Relaxed structures from a DFT study of a single Cu adatom on one layer of pseudomorphic Ag on Mo(110)

They can include metastable forms and reference structures, such as a clean host or a free molecule. Learned potentials proposed many of the starting structures, and made any amorphous part.

A clean slab (Ag16Mo48), relaxed in r2SCAN+rVV10 with the first 32 atoms held:
64
Lattice="10.8887 0 0 -3.6296 10.266 0 0 0 22.2" pbc="T T F"
Mo 0 0 2
Mo 2.722 0 2
Mo 5.444 0 2
Mo 8.166 0 2
Mo -0.907 2.567 2
Mo 1.815 2.567 2
Mo 4.537 2.567 2
Mo 7.259 2.567 2
Mo -1.815 5.133 2
Mo 0.907 5.133 2
Mo 3.63 5.133 2
Mo 6.352 5.133 2
Mo -2.722 7.7 2
Mo 0 7.7 2
Mo 2.722 7.7 2
Mo 5.444 7.7 2
Mo 0.907 1.283 4.223
Mo 3.63 1.283 4.223
Mo 6.352 1.283 4.223
Mo 9.074 1.283 4.223
Mo 0 3.85 4.223
Mo 2.722 3.85 4.223
Mo 5.444 3.85 4.223
Mo 8.166 3.85 4.223
Mo -0.907 6.416 4.223
Mo 1.815 6.416 4.223
Mo 4.537 6.416 4.223
Mo 7.259 6.416 4.223
Mo -1.815 8.983 4.223
Mo 0.907 8.983 4.223
Mo 3.63 8.983 4.223
Mo 6.352 8.983 4.223
Mo 0 0 6.388
Mo 2.722 0 6.388
Mo 5.444 0 6.388
Mo 8.166 0 6.388
Mo -0.907 2.567 6.388
Mo 1.815 2.567 6.388
Mo 4.537 2.567 6.388
Mo 7.259 2.567 6.388
Mo -1.815 5.133 6.388
Mo 0.907 5.133 6.388
Mo 3.63 5.133 6.388
Mo 6.352 5.133 6.388
Mo -2.722 7.7 6.388
Mo 0 7.7 6.388
Mo 2.722 7.7 6.388
Mo 5.444 7.7 6.388
Ag 0.907 1.283 8.776
Ag 3.63 1.283 8.776
Ag 6.352 1.283 8.776
Ag 9.074 1.283 8.776
Ag 0 3.85 8.776
Ag 2.722 3.85 8.776
Ag 5.444 3.85 8.776
Ag 8.166 3.85 8.776
Ag -0.907 6.416 8.776
Ag 1.815 6.416 8.776
Ag 4.537 6.416 8.776
Ag 7.259 6.416 8.776
Ag -1.815 8.983 8.776
Ag 0.907 8.983 8.776
Ag 3.63 8.983 8.776
Ag 6.352 8.983 8.776

A clean slab (Ag16Mo48), relaxed in PBEsol with the first 32 atoms held:
64
Lattice="10.8412 0 0 -3.6138 10.2212 0 0 0 22.1032" pbc="T T F"
Mo 0 0 1.991
Mo 2.71 0 1.991
Mo 5.421 0 1.991
Mo 8.131 0 1.991
Mo -0.903 2.555 1.991
Mo 1.807 2.555 1.991
Mo 4.517 2.555 1.991
Mo 7.228 2.555 1.991
Mo -1.807 5.111 1.991
Mo 0.903 5.111 1.991
Mo 3.614 5.111 1.991
Mo 6.324 5.111 1.991
Mo -2.71 7.666 1.991
Mo 0 7.666 1.991
Mo 2.71 7.666 1.991
Mo 5.421 7.666 1.991
Mo 0.903 1.278 4.204
Mo 3.614 1.278 4.204
Mo 6.324 1.278 4.204
Mo 9.034 1.278 4.204
Mo 0 3.833 4.204
Mo 2.71 3.833 4.204
Mo 5.421 3.833 4.204
Mo 8.131 3.833 4.204
Mo -0.903 6.388 4.204
Mo 1.807 6.388 4.204
Mo 4.517 6.388 4.204
Mo 7.228 6.388 4.204
Mo -1.807 8.944 4.204
Mo 0.903 8.944 4.204
Mo 3.614 8.944 4.204
Mo 6.324 8.944 4.204
Mo 0 0 6.36
Mo 2.71 0 6.36
Mo 5.421 0 6.36
Mo 8.131 0 6.36
Mo -0.903 2.555 6.36
Mo 1.807 2.555 6.36
Mo 4.517 2.555 6.36
Mo 7.228 2.555 6.36
Mo -1.807 5.111 6.36
Mo 0.903 5.111 6.36
Mo 3.614 5.111 6.36
Mo 6.324 5.111 6.36
Mo -2.71 7.666 6.36
Mo 0 7.666 6.36
Mo 2.71 7.666 6.36
Mo 5.421 7.666 6.36
Ag 0.903 1.278 8.724
Ag 3.614 1.278 8.724
Ag 6.324 1.278 8.724
Ag 9.034 1.278 8.724
Ag 0 3.833 8.724
Ag 2.71 3.833 8.724
Ag 5.421 3.833 8.724
Ag 8.131 3.833 8.724
Ag -0.903 6.388 8.724
Ag 1.807 6.388 8.724
Ag 4.517 6.388 8.724
Ag 7.228 6.388 8.724
Ag -1.807 8.944 8.724
Ag 0.903 8.944 8.724
Ag 3.614 8.944 8.724
Ag 6.324 8.944 8.724

A clean slab (Ag16Mo48), relaxed in PBEsol with the first 32 atoms held:
64
Lattice="10.8412 0 0 -3.6138 10.2212 0 0 0 22.1032" pbc="T T F"
Mo 0 0 1.991
Mo 2.71 0 1.991
Mo 5.421 0 1.991
Mo 8.131 0 1.991
Mo -0.903 2.555 1.991
Mo 1.807 2.555 1.991
Mo 4.517 2.555 1.991
Mo 7.228 2.555 1.991
Mo -1.807 5.111 1.991
Mo 0.903 5.111 1.991
Mo 3.614 5.111 1.991
Mo 6.324 5.111 1.991
Mo -2.71 7.666 1.991
Mo 0 7.666 1.991
Mo 2.71 7.666 1.991
Mo 5.421 7.666 1.991
Mo 0.903 1.278 4.204
Mo 3.614 1.278 4.204
Mo 6.324 1.278 4.204
Mo 9.034 1.278 4.204
Mo 0 3.833 4.204
Mo 2.71 3.833 4.204
Mo 5.421 3.833 4.204
Mo 8.131 3.833 4.204
Mo -0.903 6.388 4.204
Mo 1.807 6.388 4.204
Mo 4.517 6.388 4.204
Mo 7.228 6.388 4.204
Mo -1.807 8.944 4.204
Mo 0.903 8.944 4.204
Mo 3.614 8.944 4.204
Mo 6.324 8.944 4.204
Mo 2.704 0.004 6.361
Mo 5.414 0.004 6.361
Mo 8.125 0.004 6.361
Mo 10.835 0.004 6.361
Mo 1.801 2.56 6.361
Mo 4.511 2.56 6.361
Mo 7.221 2.56 6.361
Mo 9.932 2.56 6.361
Mo 0.897 5.115 6.361
Mo 3.607 5.115 6.361
Mo 6.318 5.115 6.361
Mo 9.028 5.115 6.361
Mo -0.006 7.67 6.361
Mo 2.704 7.67 6.361
Mo 5.414 7.67 6.361
Mo 8.125 7.67 6.361
Ag 1.141 1.11 8.721
Ag 3.851 1.11 8.721
Ag 6.562 1.11 8.721
Ag 9.272 1.11 8.721
Ag 0.238 3.665 8.721
Ag 2.948 3.665 8.721
Ag 5.658 3.665 8.721
Ag 8.368 3.665 8.721
Ag -0.666 6.22 8.721
Ag 2.044 6.22 8.721
Ag 4.755 6.22 8.721
Ag 7.465 6.22 8.721
Ag -1.569 8.776 8.721
Ag 1.141 8.776 8.721
Ag 3.851 8.776 8.721
Ag 6.562 8.776 8.721

A clean slab (Ag16Mo48), relaxed in RPBE with the first 32 atoms held:
64
Lattice="10.9981 0 0 -3.666 10.3691 0 0 0 22.4231" pbc="T T F"
Mo 0 0 2.02
Mo 2.75 0 2.02
Mo 5.499 0 2.02
Mo 8.249 0 2.02
Mo -0.916 2.592 2.02
Mo 1.833 2.592 2.02
Mo 4.583 2.592 2.02
Mo 7.332 2.592 2.02
Mo -1.833 5.185 2.02
Mo 0.917 5.185 2.02
Mo 3.666 5.185 2.02
Mo 6.416 5.185 2.02
Mo -2.749 7.777 2.02
Mo 0 7.777 2.02
Mo 2.75 7.777 2.02
Mo 5.499 7.777 2.02
Mo 0.916 1.296 4.265
Mo 3.666 1.296 4.265
Mo 6.416 1.296 4.265
Mo 9.165 1.296 4.265
Mo 0 3.888 4.265
Mo 2.75 3.888 4.265
Mo 5.499 3.888 4.265
Mo 8.249 3.888 4.265
Mo -0.916 6.481 4.265
Mo 1.833 6.481 4.265
Mo 4.583 6.481 4.265
Mo 7.332 6.481 4.265
Mo -1.833 9.073 4.265
Mo 0.916 9.073 4.265
Mo 3.666 9.073 4.265
Mo 6.416 9.073 4.265
Mo 0 0 6.448
Mo 2.75 0 6.448
Mo 5.499 0 6.448
Mo 8.249 0 6.448
Mo -0.916 2.592 6.448
Mo 1.833 2.592 6.448
Mo 4.583 2.592 6.448
Mo 7.332 2.592 6.448
Mo -1.833 5.185 6.448
Mo 0.917 5.185 6.448
Mo 3.666 5.185 6.448
Mo 6.416 5.185 6.448
Mo -2.749 7.777 6.448
Mo 0 7.777 6.448
Mo 2.75 7.777 6.448
Mo 5.499 7.777 6.448
Ag 0.916 1.296 8.905
Ag 3.666 1.296 8.905
Ag 6.416 1.296 8.905
Ag 9.165 1.296 8.905
Ag 0 3.888 8.905
Ag 2.75 3.888 8.905
Ag 5.499 3.888 8.905
Ag 8.249 3.888 8.905
Ag -0.916 6.481 8.905
Ag 1.833 6.481 8.905
Ag 4.583 6.481 8.905
Ag 7.332 6.481 8.905
Ag -1.833 9.073 8.905
Ag 0.916 9.073 8.905
Ag 3.666 9.073 8.905
Ag 6.416 9.073 8.905
